Relaxed surfaces of CaMoO3 (Pnma)

Miller indices refer to the conventional cell with roughly a = 5.6 Å, b = 7.8 Å, c = 5.5 Å. A slab's termination, or an adsorbate's site, needn't be the most stable one. Unless it was free, the lattice is the bulk crystal's, which may come from another functional.

A (001) slab (8 Ca, 8 Mo and 24 O atoms), relaxed in r2SCAN+U with the first 12 atoms held:
40
Lattice="5.6659 0 0 0 7.7275 0 0 0 25.3548" pbc="T T F"
O 3.839 3.947 6.426
O 3.849 7.623 6.41
O 0.25 1.927 6.83
Ca 2.654 1.914 7.177
Mo 5.448 0.034 7.29
Mo 5.441 3.81 7.303
Ca 2.575 5.798 7.346
O 0.189 5.78 7.594
O 1.708 0.238 8.421
O 1.707 3.578 8.446
O 4.68 0.334 9.073
O 4.611 3.519 9.078
O 3.144 5.834 9.488
Ca 0.342 1.92 10.032
Mo 2.862 3.879 10.071
Ca 5.452 5.806 10.051
Mo 2.868 7.725 10.051
O 2.629 1.883 10.58
O 1.198 4.25 11.158
O 1.158 7.321 11.187
O 3.991 4.272 11.666
O 4.03 7.343 11.695
O 5.459 1.981 12.273
Ca 3.174 1.941 12.821
Mo 0.035 3.866 12.802
Ca 2.62 5.786 12.8
Mo 0.028 7.713 12.782
O 0.313 5.758 13.364
O 1.779 0.344 13.775
O 1.848 3.528 13.778
O 4.539 0.286 14.407
O 4.541 3.629 14.433
O 3.021 5.811 15.26
Ca 5.407 5.794 15.504
Mo 2.604 0.051 15.552
Mo 2.615 3.828 15.562
Ca 5.484 1.95 15.676
O 3.079 1.935 16.018
O 1.017 3.971 16.443
O 1.002 7.646 16.429
